Relaxed structures: I-42m Cu2ZnSiTe4(001) on Pm-3m PbTiO3(100)

2 cells of Cu2ZnSiTe4(001) on 5 of PbTiO3(100), with [110] along [012]; the film is strained by +4.4% and +4.4% in the plane and −5.6% along its normal. The learned potential PET-MAD placed the film on the substrate, for up to three pairs of terminations. DFT then relaxed up to 6 Å on each side of the interface, with the rest of the substrate held and the rest of the film rigid, and the same atoms of each slab alone.

The interface (16 Cu, 75 O, 25 Pb, 8 Si, 32 Te, 25 Ti and 8 Zn atoms), relaxed in r2SCAN+rVV10:
189
Lattice="3.9296 7.8592 0 -7.8592 3.9296 0 0 0 53.76" pbc="T T F"
O -2.101 1.958 6.662
Pb -7.421 3.977 6.677
Pb -3.491 3.977 6.677
Pb 0.438 3.977 6.677
O -6.03 5.888 6.662
O -2.101 5.888 6.662
O 1.829 5.888 6.662
Pb -3.491 7.907 6.677
Pb 0.438 7.907 6.677
O -2.101 9.817 6.662
Ti -1.837 1.986 8.536
O -6.017 3.921 8.545
O -2.087 3.921 8.545
O 1.842 3.921 8.545
Ti -5.766 5.916 8.536
Ti -1.837 5.916 8.536
Ti 2.093 5.916 8.536
O -2.087 7.851 8.545
O 1.842 7.851 8.545
Ti -1.837 9.846 8.536
O -0.039 1.934 8.584
O -3.969 5.864 8.584
O -0.039 5.864 8.584
O -3.969 9.793 8.584
O -0.039 9.793 8.584
O -2.051 1.951 10.559
Pb -7.649 3.962 10.591
Pb -3.72 3.962 10.591
Pb 0.21 3.962 10.591
O -5.981 5.88 10.559
O -2.051 5.88 10.559
O 1.879 5.88 10.559
Pb -3.72 7.891 10.591
Pb 0.21 7.891 10.591
O -2.051 9.81 10.559
O -3.93 1.965 12.519
Ti -1.965 1.965 12.519
O 0 1.965 12.519
O -5.894 3.93 12.519
O -1.965 3.93 12.519
O 1.965 3.93 12.519
Ti -5.894 5.894 12.519
O -3.93 5.894 12.519
Ti -1.965 5.894 12.519
O 0 5.894 12.519
Ti 1.965 5.894 12.519
O -1.965 7.859 12.519
O 1.965 7.859 12.519
O -3.93 9.824 12.519
Ti -1.965 9.824 12.519
Pb 0 0 14.484
O -1.965 1.965 14.484
Pb -3.93 3.93 14.484
Pb 0 3.93 14.484
O -5.894 5.894 14.484
O -1.965 5.894 14.484
O 1.965 5.894 14.484
Pb -3.93 7.859 14.484
Pb 0 7.859 14.484
O -1.965 9.824 14.484
O -3.93 1.965 16.449
Ti -1.965 1.965 16.449
O 0 1.965 16.449
O -5.894 3.93 16.449
O -1.965 3.93 16.449
O 1.965 3.93 16.449
Ti -5.894 5.894 16.449
O -3.93 5.894 16.449
Ti -1.965 5.894 16.449
O 0 5.894 16.449
Ti 1.965 5.894 16.449
O -1.965 7.859 16.449
O 1.965 7.859 16.449
O -3.93 9.824 16.449
Ti -1.965 9.824 16.449
Pb 0 0 18.414
O -1.965 1.965 18.414
Pb -3.93 3.93 18.414
Pb 0 3.93 18.414
O -5.894 5.894 18.414
O -1.965 5.894 18.414
O 1.965 5.894 18.414
Pb -3.93 7.859 18.414
Pb 0 7.859 18.414
O -1.965 9.824 18.414
Ti -2.039 2.037 20.324
O -1.922 3.904 20.345
Ti -2.027 5.947 20.345
O 0.035 9.791 20.325
Ti -2.031 9.864 20.328
O 0.036 1.912 20.381
O -5.838 3.9 20.368
O -3.889 5.841 20.373
O 0.036 5.866 20.367
Ti 1.894 5.934 20.359
Ti -5.964 5.959 20.352
O -5.848 7.83 20.355
O -1.911 7.83 20.372
O 2.028 7.827 20.377
O -3.888 9.805 20.368
O -1.981 1.934 22.333
Pb 3.79 7.899 22.318
O -1.859 9.828 22.339
Pb -4.048 4.039 22.374
O -5.824 5.832 22.37
O -1.903 5.836 22.371
O 2.026 5.862 22.376
Pb -0.128 7.889 22.473
Pb -0.033 4.05 22.568
Pb -4.076 7.902 22.581
Ti -2.001 2.043 24.135
O 0.012 1.921 24.235
Ti -6.018 5.814 24.244
Ti -2.065 5.938 24.216
O -1.927 7.833 24.212
Ti -2.043 9.871 24.151
O -5.823 3.885 24.318
O -1.867 3.896 24.285
O -3.871 5.868 24.315
O 0.077 5.869 24.318
Ti 1.905 6.044 24.269
O -5.849 7.786 24.321
O 2.016 7.862 24.283
O -3.861 9.772 24.269
O 0.054 9.773 24.402
Cu -5.908 7.804 26.265
Cu -0.031 9.769 26.382
Te -3.019 4.045 27.276
Te -6.804 5.693 27.302
Te 2.766 6.024 27.282
Te -1.037 7.662 27.259
Zn -1.046 2.924 28.735
Zn -3.005 8.768 28.732
Si -4.911 4.849 28.806
Si 0.858 6.846 28.792
Te 1.863 8.731 30.242
Te -1.998 10.821 30.245
Te -0.029 4.934 30.27
Te -4.028 6.769 30.275
Cu 1.897 3.887 31.591
Cu -2.03 5.85 31.593
Cu 3.864 7.815 31.593
Cu -0.068 9.781 31.591
Te 0.847 1.955 32.915
Te -2.928 3.847 32.914
Te -1.118 7.85 32.915
Te -4.893 9.741 32.914
Si -1.042 2.898 34.385
Zn -4.973 4.859 34.392
Zn 0.921 6.824 34.392
Si -3.007 8.793 34.385
Te -1.996 1.015 35.858
Te -0.103 4.786 35.863
Te -3.96 6.909 35.858
Te -2.068 10.68 35.863
Cu 1.9 3.885 37.184
Cu -2.033 5.851 37.182
Cu 3.862 7.816 37.182
Cu -0.065 9.78 37.184
Te -3.082 3.92 38.506
Te -6.858 5.811 38.505
Te 2.812 5.885 38.506
Te -0.964 7.776 38.505
Zn -1.044 2.894 39.982
Si -4.972 4.863 39.976
Si 0.923 6.828 39.976
Zn -3.009 8.789 39.982
Te -5.925 2.98 41.449
Te -0.031 4.944 41.449
Te -4.033 6.751 41.454
Te 1.862 8.716 41.454
Cu 1.897 3.887 42.772
Cu -2.03 5.85 42.775
Cu 3.864 7.815 42.775
Cu -0.068 9.781 42.772
Te 0.841 1.946 44.102
Te -2.931 3.861 44.102
Te -1.124 7.841 44.102
Te -4.896 9.755 44.102
Si -1.047 2.897 45.579
Zn -4.979 4.861 45.634
Zn 0.915 6.826 45.634
Si -3.012 8.791 45.579
Te -2.169 1.143 47.087
Te 0.067 4.653 47.088
Cu -2.036 5.842 47.15
Te -4.134 7.037 47.087
Cu 3.858 7.807 47.15
Te -1.898 10.547 47.088

The strained slab of I-42m Cu2ZnSiTe4(001) alone (16 Cu, 8 Si, 32 Te and 8 Zn atoms), relaxed in r2SCAN+rVV10:
64
Lattice="3.9296 7.8592 0 -7.8592 3.9296 0 0 0 33.6" pbc="T T F"
Cu 1.893 3.888 6.751
Cu -0.071 9.782 6.752
Te -3.034 4.127 6.864
Te -6.923 5.609 6.863
Te 2.86 6.092 6.862
Te -1.029 7.574 6.865
Zn -1.051 2.901 8.345
Zn -3.016 8.796 8.345
Si -4.979 4.868 8.388
Si 0.917 6.832 8.388
Te -5.918 2.972 9.877
Te -0.023 4.936 9.877
Te -4.046 6.764 9.879
Te 1.849 8.729 9.88
Cu 1.892 3.885 11.203
Cu -2.035 5.849 11.205
Cu 3.86 7.813 11.205
Cu -0.073 9.78 11.203
Te 0.843 1.954 12.527
Te -2.933 3.845 12.526
Te -1.122 7.848 12.527
Te -4.898 9.74 12.526
Si -1.047 2.897 13.997
Zn -4.978 4.858 14.004
Zn 0.916 6.823 14.004
Si -3.012 8.791 13.997
Te -2 1.014 15.47
Te -0.108 4.785 15.475
Te -3.965 6.908 15.47
Te -2.073 10.679 15.475
Cu 1.895 3.884 16.796
Cu -2.038 5.85 16.794
Cu 3.857 7.815 16.794
Cu -0.07 9.778 16.796
Te -3.087 3.919 18.118
Te -6.863 5.81 18.117
Te 2.807 5.884 18.118
Te -0.968 7.775 18.117
Zn -1.049 2.893 19.594
Si -4.976 4.862 19.588
Si 0.918 6.827 19.588
Zn -3.013 8.788 19.594
Te -5.93 2.979 21.061
Te -0.036 4.943 21.061
Te -4.038 6.75 21.066
Te 1.857 8.714 21.066
Cu 1.892 3.885 22.384
Cu -2.035 5.849 22.387
Cu 3.86 7.813 22.387
Cu -0.073 9.78 22.384
Te 0.836 1.945 23.714
Te -2.936 3.86 23.714
Te -1.129 7.839 23.714
Te -4.9 9.754 23.714
Si -1.052 2.896 25.191
Zn -4.984 4.86 25.246
Zn 0.91 6.825 25.246
Si -3.016 8.79 25.191
Te -2.174 1.142 26.699
Te 0.062 4.652 26.7
Te -4.138 7.036 26.699
Te -1.903 10.546 26.7
Cu -2.041 5.841 26.762
Cu 3.854 7.806 26.762

The interface (16 Cu, 75 O, 25 Pb, 8 Si, 32 Te, 25 Ti and 8 Zn atoms), relaxed in r2SCAN+rVV10:
189
Lattice="3.9296 7.8592 0 -7.8592 3.9296 0 0 0 53.76" pbc="T T F"
O -3.872 2.022 6.626
O 0.057 2.022 6.626
O -5.832 3.98 6.63
O -1.902 3.98 6.63
O -3.872 5.951 6.626
O 0.057 5.951 6.626
O -5.832 7.91 6.63
O -1.902 7.91 6.63
O 2.028 7.91 6.63
O -3.872 9.881 6.626
Ti -2.044 1.895 6.77
Ti -5.974 5.824 6.77
Ti -2.044 5.824 6.77
Ti 1.885 5.824 6.77
Ti -2.044 9.754 6.77
Pb -4.052 3.829 8.461
Pb -0.123 3.828 8.461
Pb -4.052 7.758 8.461
Pb -0.123 7.758 8.461
Pb 3.807 7.758 8.461
O -1.912 2.011 8.595
O -5.841 5.941 8.595
O -1.912 5.941 8.595
O 2.018 5.941 8.595
O -1.912 9.871 8.595
Ti -2.035 1.903 10.615
O -3.887 2.012 10.593
O 0.042 2.012 10.593
O -5.838 3.965 10.595
O -1.908 3.965 10.595
Ti -5.965 5.833 10.615
Ti -2.035 5.833 10.615
Ti 1.895 5.833 10.615
O -3.887 5.941 10.593
O 0.043 5.941 10.593
O -5.838 7.894 10.595
O -1.908 7.894 10.595
O 2.021 7.894 10.595
Ti -2.035 9.762 10.615
O -3.887 9.871 10.593
Pb 0 0 12.535
O -1.965 1.965 12.535
Pb -3.93 3.93 12.535
Pb 0 3.93 12.535
O -5.894 5.894 12.535
O -1.965 5.894 12.535
O 1.965 5.894 12.535
Pb -3.93 7.859 12.535
Pb 0 7.859 12.535
O -1.965 9.824 12.535
O -3.93 1.965 14.5
Ti -1.965 1.965 14.5
O 0 1.965 14.5
O -5.894 3.93 14.5
O -1.965 3.93 14.5
O 1.965 3.93 14.5
Ti -5.894 5.894 14.5
O -3.93 5.894 14.5
Ti -1.965 5.894 14.5
O 0 5.894 14.5
Ti 1.965 5.894 14.5
O -1.965 7.859 14.5
O 1.965 7.859 14.5
O -3.93 9.824 14.5
Ti -1.965 9.824 14.5
Pb 0 0 16.465
O -1.965 1.965 16.465
Pb -3.93 3.93 16.465
Pb 0 3.93 16.465
O -5.894 5.894 16.465
O -1.965 5.894 16.465
O 1.965 5.894 16.465
Pb -3.93 7.859 16.465
Pb 0 7.859 16.465
O -1.965 9.824 16.465
O -3.93 1.965 18.43
Ti -1.965 1.965 18.43
O 0 1.965 18.43
O -5.894 3.93 18.43
O -1.965 3.93 18.43
O 1.965 3.93 18.43
Ti -5.894 5.894 18.43
O -3.93 5.894 18.43
Ti -1.965 5.894 18.43
O 0 5.894 18.43
Ti 1.965 5.894 18.43
O -1.965 7.859 18.43
O 1.965 7.859 18.43
O -3.93 9.824 18.43
Ti -1.965 9.824 18.43
Pb -0.108 7.739 20.337
O -1.934 2.003 20.409
Pb -4.056 3.802 20.37
Pb -0.148 3.79 20.377
O -5.83 5.957 20.368
O -1.908 5.952 20.421
O 2.001 5.981 20.382
Pb -4.085 7.723 20.363
Pb 3.82 7.739 20.356
O -1.871 9.857 20.372
O -5.806 3.974 22.306
O -5.788 7.884 22.307
O -3.88 9.945 22.266
Ti -2.029 1.874 22.434
O -3.895 2.033 22.399
O -0.003 2.052 22.355
O -1.893 3.975 22.39
Ti -6.007 5.817 22.401
Ti -2.065 5.833 22.404
Ti 1.897 5.819 22.379
O -3.887 5.986 22.427
O 0.05 5.973 22.431
O -1.869 7.877 22.441
Ti -2.035 9.727 22.363
O 2.042 7.894 22.474
Pb -4.178 3.716 24.234
Pb -0.242 3.816 24.242
O 2.223 5.816 24.246
O -5.877 5.987 24.246
Pb -0.215 7.671 24.247
O -1.979 10.008 24.233
Pb -4.363 7.67 24.324
Pb -3.99 11.401 24.263
O -1.935 2.132 24.382
O -1.8 5.918 24.395
Cu -1.566 1.239 26.084
Cu -2.494 6.534 26.135
Te 1.706 6.905 27.238
Te -1.851 8.785 27.249
Te 0.028 2.885 27.387
Te -4.046 4.897 27.362
Zn -3.996 9.811 28.677
Zn -1.999 3.91 28.846
Si -5.931 5.875 28.807
Si -0.064 7.858 28.812
Te -6.889 3.959 30.248
Te -3.038 1.869 30.303
Te -0.98 5.961 30.299
Te -4.987 7.792 30.253
Cu -1.024 0.963 31.61
Cu -4.957 2.929 31.612
Cu 0.938 4.894 31.612
Cu -2.989 6.858 31.61
Te -0.126 2.974 32.933
Te -3.905 4.859 32.934
Te 1.99 6.824 32.934
Te -2.091 8.868 32.933
Si -2.017 3.913 34.404
Zn -5.948 5.875 34.41
Zn -0.054 7.839 34.41
Si -3.981 9.808 34.404
Te -2.951 2.021 35.877
Te -6.964 3.832 35.882
Te -1.07 5.797 35.882
Te -4.916 7.915 35.877
Cu -1.027 0.965 37.203
Cu -4.954 2.928 37.2
Cu 0.941 4.893 37.2
Cu -2.992 6.859 37.203
Te 0.025 2.894 38.525
Te -4.056 4.938 38.524
Te 1.839 6.903 38.524
Te -1.94 8.789 38.525
Zn -2.018 3.91 40.001
Si -5.946 5.878 39.995
Si -0.052 7.843 39.995
Zn -3.983 9.804 40.001
Te -3.034 1.868 41.472
Te -6.881 3.986 41.468
Te -0.986 5.95 41.468
Te -4.999 7.762 41.472
Cu -1.024 0.963 42.791
Cu -4.957 2.929 42.794
Cu 0.938 4.894 42.794
Cu -2.989 6.858 42.791
Te -0.113 2.98 44.121
Te -3.908 4.848 44.121
Te 1.987 6.813 44.121
Te -2.078 8.874 44.121
Si -2.015 3.909 45.598
Si -3.98 9.803 45.598
Zn -5.943 5.871 45.653
Zn -0.049 7.836 45.653
Te -2.745 1.959 47.106
Te -7.172 3.889 47.106
Te -1.278 5.853 47.106
Te -4.71 7.853 47.106
Cu -4.959 2.92 47.169
Cu 0.935 4.885 47.169
